Relaxed structures: bilayer Mg2Al2Se5

The layers stand free in vacuum.

One layer alone (2 Al, 2 Mg and 5 Se atoms), relaxed in r2SCAN+rVV10:
9
Lattice="3.8707 0 0 -1.9353 3.3521 0 0 0 43.2" pbc="T T F"
Se 1.935 1.117 23.274
Al 0 2.235 24.331
Se 0 2.235 26.617
Mg 1.935 1.117 28.036
Se 0 0 29.625
Mg 0 2.235 31.213
Se 1.935 1.117 32.632
Al 1.935 1.117 34.918
Se 0 2.235 35.974
